Relaxed point defects in LaAgHg5 (P4/mmm)

Each is one defect in a periodic cell, named by the atoms that it adds and removes. Nearby atoms may have rearranged, and its site needn't be the most stable one. Unless it was free, the lattice is the bulk crystal's, which may come from another functional.

One Hg vacancy (Ag8Hg39La8), relaxed in r2SCAN:
55
Lattice="0 -9.8321 7.3959 -9.8321 0 7.3959 -19.6641 -19.6641 14.7918" pbc="T T T"
Hg -2.488 -4.951 5.207
Hg -4.951 -2.488 5.207
La -9.821 -9.821 7.396
La -4.927 -9.821 7.396
Hg -7.374 -7.374 7.396
La -9.821 -4.927 7.396
La -4.927 -4.927 7.396
Hg -9.797 -12.26 9.585
Hg -4.951 -12.26 9.585
Hg -12.26 -9.797 9.585
Hg -7.374 -9.835 9.599
Hg -9.835 -7.374 9.599
Hg -12.26 -4.951 9.585
Ag -14.763 -14.763 11.147
Ag -9.817 -9.817 11.147
Hg -12.26 -14.783 12.603
Hg -7.374 -14.745 12.589
Hg -14.783 -12.26 12.603
Hg -9.797 -12.32 12.603
Hg -12.32 -9.797 12.603
Hg -14.745 -7.374 12.589
Hg -7.374 -9.639 12.71
Hg -9.639 -7.374 12.71
Hg -12.327 -17.206 14.792
La -14.691 -14.691 14.792
Hg -17.206 -12.327 14.792
Hg -12.29 -12.29 14.792
La -9.889 -9.889 14.792
Hg -17.206 -19.472 16.873
Hg -19.472 -17.206 16.873
Hg -14.941 -17.206 16.873
Hg -17.206 -14.941 16.873
Hg -19.629 -22.152 16.98
Hg -14.783 -22.152 16.98
Hg -22.152 -19.629 16.98
Hg -22.152 -14.783 16.98
Ag -19.649 -19.649 18.437
Ag -14.763 -19.649 18.437
Ag -19.649 -14.763 18.437
Ag -14.763 -14.763 18.437
Ag -19.649 -24.595 18.543
Ag -24.595 -19.649 18.543
Hg -19.629 -22.092 19.999
Hg -17.206 -19.667 19.985
Hg -22.092 -19.629 19.999
Hg -19.667 -17.206 19.985
Hg -17.206 -24.773 20.106
Hg -24.773 -17.206 20.106
Hg -22.086 -27.038 22.188
La -19.721 -24.524 22.188
Hg -27.038 -22.086 22.188
Hg -22.122 -22.122 22.188
La -24.524 -19.721 22.188
Hg -24.577 -27.038 24.391
Hg -27.038 -24.577 24.391
